Relaxed structures: Cmcm VB(010) on F-43m AlSb(110)

6 cells of VB(010) on 2 of AlSb(110), with [100] along [001]; the film is strained by +1.7% and −1.7% in the plane and +0.0% along its normal. The learned potential PET-MAD placed the film on the substrate, for up to three pairs of terminations. DFT then relaxed up to 6 Å on each side of the interface, with the rest of the substrate held and the rest of the film rigid, and the same atoms of each slab alone.

The interface (22 Al, 36 B, 22 Sb and 36 V atoms), relaxed in r2SCAN+rVV10:
116
Lattice="0 6.1652 0 -8.7189 0 0 0 0 48" pbc="T T F"
Sb -6.543 1.735 6.875
Sb -2.184 1.735 6.875
Al -4.366 0.486 7.685
Al -0.007 0.486 7.685
Al -6.537 3.056 9.203
Al -2.177 3.056 9.203
Sb -8.717 4.606 9.341
Sb -4.357 4.606 9.341
Al -4.36 0.02 11.501
Al -0.001 0.02 11.501
Sb -6.538 1.57 11.456
Sb -2.178 1.57 11.456
Al -6.539 3.083 13.658
Al -2.18 3.083 13.658
Sb -4.359 4.624 13.658
Sb 0 4.624 13.658
Al -4.359 0 15.838
Al 0 0 15.838
Sb -6.539 1.541 15.838
Sb -2.18 1.541 15.838
Al -6.539 3.083 18.018
Al -2.18 3.083 18.018
Sb -4.359 4.624 18.018
Sb 0 4.624 18.018
Al -4.359 0 20.197
Al 0 0 20.197
Sb -6.539 1.541 20.197
Sb -2.18 1.541 20.197
Al -6.539 3.083 22.377
Al -2.18 3.083 22.377
Sb -4.359 4.624 22.377
Sb 0 4.624 22.377
Al -4.369 0.026 24.519
Sb -2.167 1.466 24.482
Sb -6.543 1.545 24.562
Al -8.703 6.118 24.595
Al -2.329 3.067 26.544
Al -6.477 3.154 26.686
Sb -0.068 4.514 26.74
Sb -4.337 4.781 26.758
Sb -3.006 2.008 29.044
Sb -6.46 2.001 29.105
Al -3.312 5.128 29.3
Al -0.408 5.161 29.33
V -7.666 0.494 30.944
V -4.785 0.528 30.888
V -1.835 0.512 30.946
V -4.781 3.535 30.896
V -1.837 3.555 30.95
V -7.67 3.567 30.953
B -0.398 2.03 31.634
B -6.216 5.114 31.597
B -3.307 5.117 31.603
B -0.4 5.116 31.632
B -6.218 2.03 31.711
B -3.316 2.026 31.681
B -7.677 2.029 32.618
B -4.762 2.029 32.613
B -1.851 2.031 32.624
B -7.665 5.115 32.598
B -4.765 5.115 32.564
B -1.856 5.116 32.596
V -6.215 0.489 33.291
V -3.315 0.48 33.276
V -0.4 0.48 33.298
V -6.215 3.571 33.287
V -3.315 3.581 33.272
V -0.399 3.582 33.294
V -7.669 2.03 34.945
V -4.763 2.03 34.944
V -1.857 2.03 34.941
V -7.67 5.112 34.939
V -4.761 5.112 34.933
V -1.857 5.112 34.941
B -6.216 0.488 35.605
B -3.31 0.488 35.605
B -0.404 0.488 35.605
B -6.216 3.571 35.605
B -3.31 3.571 35.605
B -0.404 3.571 35.605
B -7.67 0.488 36.615
B -4.763 0.488 36.615
B -1.857 0.488 36.615
B -7.67 3.571 36.615
B -4.763 3.571 36.615
B -1.857 3.571 36.615
V -6.216 2.03 37.274
V -3.31 2.03 37.274
V -0.404 2.03 37.274
V -6.216 5.113 37.274
V -3.31 5.113 37.274
V -0.404 5.113 37.274
V -7.669 0.489 38.917
V -4.763 0.489 38.917
V -1.857 0.489 38.917
V -7.669 3.571 38.917
V -4.763 3.571 38.917
V -1.857 3.571 38.917
B -6.217 2.03 39.591
B -3.311 2.03 39.591
B -0.405 2.03 39.591
B -6.217 5.113 39.591
B -3.311 5.113 39.591
B -0.405 5.113 39.591
B -7.67 2.027 40.599
B -4.763 2.027 40.599
B -1.857 2.027 40.599
B -7.67 5.109 40.599
B -4.763 5.109 40.599
B -1.857 5.109 40.599
V -6.217 0.489 41.163
V -3.311 0.489 41.163
V -0.405 0.489 41.163
V -6.217 3.571 41.163
V -3.311 3.571 41.163
V -0.405 3.571 41.163

The strained slab of Cmcm VB(010) alone (36 B and 36 V atoms), relaxed in r2SCAN+rVV10:
72
Lattice="0 6.1652 0 -8.7189 0 0 0 0 24" pbc="T T F"
V -7.672 0.474 6.916
V -4.766 0.474 6.916
V -1.859 0.474 6.916
V -7.672 3.557 6.916
V -4.766 3.557 6.916
V -1.859 3.557 6.916
B -6.219 2.015 7.486
B -3.313 2.015 7.486
B -0.406 2.015 7.486
B -6.219 5.098 7.486
B -3.313 5.098 7.486
B -0.406 5.098 7.486
B -7.672 2.015 8.514
B -4.766 2.015 8.514
B -1.859 2.015 8.515
B -7.672 5.098 8.514
B -4.766 5.098 8.514
B -1.859 5.098 8.514
V -6.219 0.474 9.167
V -3.313 0.474 9.167
V -0.406 0.474 9.167
V -6.219 3.557 9.167
V -3.313 3.557 9.167
V -0.406 3.557 9.167
V -7.672 2.015 10.834
V -4.766 2.015 10.834
V -1.859 2.015 10.834
V -7.672 5.098 10.834
V -4.766 5.098 10.834
V -1.859 5.098 10.834
B -6.219 0.474 11.497
B -3.313 0.474 11.497
B -0.406 0.474 11.497
B -6.219 3.557 11.497
B -3.313 3.557 11.497
B -0.406 3.557 11.497
B -7.672 0.474 12.507
B -4.766 0.474 12.507
B -1.859 0.474 12.507
B -7.672 3.557 12.507
B -4.766 3.557 12.507
B -1.859 3.557 12.507
V -6.219 2.016 13.166
V -3.313 2.016 13.166
V -0.406 2.016 13.166
V -6.219 5.098 13.166
V -3.313 5.098 13.166
V -0.406 5.098 13.166
V -7.671 0.474 14.81
V -4.765 0.474 14.81
V -1.859 0.474 14.81
V -7.671 3.557 14.81
V -4.765 3.557 14.81
V -1.859 3.557 14.81
B -6.22 2.016 15.483
B -3.313 2.016 15.483
B -0.407 2.016 15.483
B -6.22 5.098 15.483
B -3.313 5.098 15.483
B -0.407 5.098 15.483
B -7.672 2.012 16.491
B -4.766 2.012 16.491
B -1.86 2.012 16.491
B -7.672 5.095 16.491
B -4.766 5.095 16.491
B -1.86 5.095 16.491
V -6.22 0.474 17.055
V -3.313 0.474 17.055
V -0.407 0.474 17.055
V -6.22 3.557 17.055
V -3.313 3.557 17.055
V -0.407 3.557 17.055

The interface (22 Al, 36 B, 22 Sb and 36 V atoms), relaxed in r2SCAN+rVV10:
116
Lattice="0 6.1652 0 -8.7189 0 0 0 0 48" pbc="T T F"
Sb -6.543 1.735 6.808
Sb -2.184 1.735 6.808
Al -4.366 0.486 7.618
Al -0.007 0.486 7.618
Al -6.537 3.056 9.136
Al -2.177 3.056 9.136
Sb -8.717 4.606 9.274
Sb -4.357 4.606 9.274
Al -4.36 0.02 11.434
Al -0.001 0.02 11.434
Sb -6.538 1.57 11.389
Sb -2.178 1.57 11.389
Al -6.539 3.083 13.591
Al -2.18 3.083 13.591
Sb -4.359 4.624 13.591
Sb 0 4.624 13.591
Al -4.359 0 15.771
Al 0 0 15.771
Sb -6.539 1.541 15.771
Sb -2.18 1.541 15.771
Al -6.539 3.083 17.951
Al -2.18 3.083 17.951
Sb -4.359 4.624 17.951
Sb 0 4.624 17.951
Al -4.359 0 20.13
Al 0 0 20.13
Sb -6.539 1.541 20.13
Sb -2.18 1.541 20.13
Al -6.539 3.083 22.31
Al -2.18 3.083 22.31
Sb -4.359 4.624 22.31
Sb 0 4.624 22.31
Sb -2.175 1.432 24.405
Sb -6.534 1.614 24.54
Al -8.648 6.16 24.487
Al -4.42 6.159 24.488
Al -2.171 3.177 26.351
Sb -8.71 4.607 26.656
Sb -4.351 4.607 26.657
Al -6.531 3.018 26.856
Sb -6.525 0.954 28.687
Sb -2.166 1.927 28.704
Al -3.941 6.017 28.879
Al -0.39 6.018 28.88
B -3.67 1.893 30.589
B -0.658 1.893 30.589
B -6.524 1.963 30.674
B -6.523 4.945 30.732
B -3.64 4.945 30.676
B -0.688 4.945 30.676
V -2.164 0.306 31.128
V -7.943 0.354 31.121
V -5.104 0.354 31.121
V -2.164 3.407 31.12
V -7.969 3.457 31.165
V -5.078 3.457 31.165
V -6.523 1.904 32.824
V -3.607 1.892 32.8
V -0.721 1.892 32.801
V -3.614 4.974 32.82
V -0.713 4.974 32.82
V -6.523 4.975 32.862
B -2.164 0.35 33.449
B -2.164 3.436 33.448
B -7.979 0.354 33.454
B -5.067 0.354 33.454
B -7.979 3.43 33.47
B -5.067 3.43 33.47
B -6.523 0.361 34.495
B -3.616 0.352 34.487
B -0.712 0.352 34.487
B -6.523 3.427 34.507
B -3.614 3.43 34.492
B -0.713 3.43 34.492
V -7.98 1.892 35.166
V -5.066 1.892 35.166
V -2.164 1.89 35.155
V -7.977 4.976 35.167
V -5.069 4.976 35.167
V -2.164 4.976 35.166
V -6.523 0.35 36.796
V -3.617 0.35 36.796
V -0.711 0.35 36.796
V -6.523 3.433 36.796
V -3.617 3.433 36.796
V -0.711 3.433 36.796
B -7.976 1.891 37.465
B -5.07 1.891 37.465
B -2.164 1.891 37.465
B -7.976 4.973 37.465
B -5.07 4.973 37.465
B -2.164 4.973 37.465
B -6.523 1.89 38.497
B -3.616 1.89 38.497
B -0.71 1.89 38.497
B -6.523 4.972 38.497
B -3.616 4.972 38.497
B -0.71 4.972 38.497
V -7.977 0.348 39.113
V -5.07 0.348 39.113
V -2.164 0.348 39.113
V -7.977 3.431 39.113
V -5.07 3.431 39.113
V -2.164 3.431 39.113
V -6.522 1.89 40.874
V -3.616 1.89 40.874
V -0.71 1.89 40.874
V -6.522 4.973 40.874
V -3.616 4.973 40.874
V -0.71 4.973 40.874
B -7.974 0.346 41.218
B -5.068 0.346 41.218
B -2.162 0.346 41.218
B -7.974 3.429 41.218
B -5.068 3.429 41.218
B -2.162 3.429 41.218

The strained slab of Cmcm VB(010) alone (36 B and 36 V atoms), relaxed in r2SCAN+rVV10:
72
Lattice="0 6.1652 0 -8.7189 0 0 0 0 24" pbc="T T F"
B -6.519 1.878 6.687
B -3.613 1.878 6.687
B -0.707 1.878 6.687
B -6.519 4.961 6.687
B -3.613 4.961 6.687
B -0.707 4.961 6.686
V -7.973 0.337 7.114
V -5.066 0.337 7.114
V -2.16 0.337 7.114
V -7.973 3.42 7.114
V -5.066 3.42 7.114
V -2.16 3.42 7.114
V -6.52 1.878 8.86
V -3.614 1.878 8.86
V -0.707 1.878 8.86
V -6.52 4.961 8.86
V -3.614 4.961 8.86
V -0.707 4.961 8.86
B -7.973 0.337 9.474
B -5.067 0.337 9.474
B -2.16 0.337 9.474
B -7.973 3.42 9.474
B -5.067 3.42 9.474
B -2.16 3.42 9.474
B -6.52 0.337 10.517
B -3.614 0.337 10.517
B -0.707 0.337 10.517
B -6.52 3.42 10.517
B -3.614 3.42 10.517
B -0.707 3.42 10.517
V -7.973 1.878 11.184
V -5.067 1.878 11.184
V -2.16 1.878 11.184
V -7.973 4.961 11.184
V -5.067 4.961 11.184
V -2.16 4.961 11.185
V -6.52 0.337 12.82
V -3.614 0.337 12.82
V -0.707 0.337 12.82
V -6.52 3.42 12.82
V -3.614 3.42 12.82
V -0.707 3.42 12.82
B -7.973 1.878 13.489
B -5.067 1.878 13.489
B -2.16 1.878 13.489
B -7.973 4.96 13.489
B -5.067 4.96 13.489
B -2.16 4.96 13.489
B -6.52 1.877 14.522
B -3.613 1.877 14.522
B -0.707 1.877 14.522
B -6.52 4.96 14.522
B -3.613 4.96 14.522
B -0.707 4.96 14.522
V -7.973 0.335 15.138
V -5.067 0.335 15.138
V -2.161 0.335 15.138
V -7.973 3.418 15.138
V -5.067 3.418 15.138
V -2.161 3.418 15.138
V -6.519 1.877 16.899
V -3.613 1.877 16.899
V -0.706 1.877 16.899
V -6.519 4.96 16.899
V -3.613 4.96 16.899
V -0.706 4.96 16.899
B -7.971 0.333 17.242
B -5.065 0.333 17.242
B -2.158 0.333 17.242
B -7.971 3.416 17.242
B -5.065 3.416 17.242
B -2.158 3.416 17.242
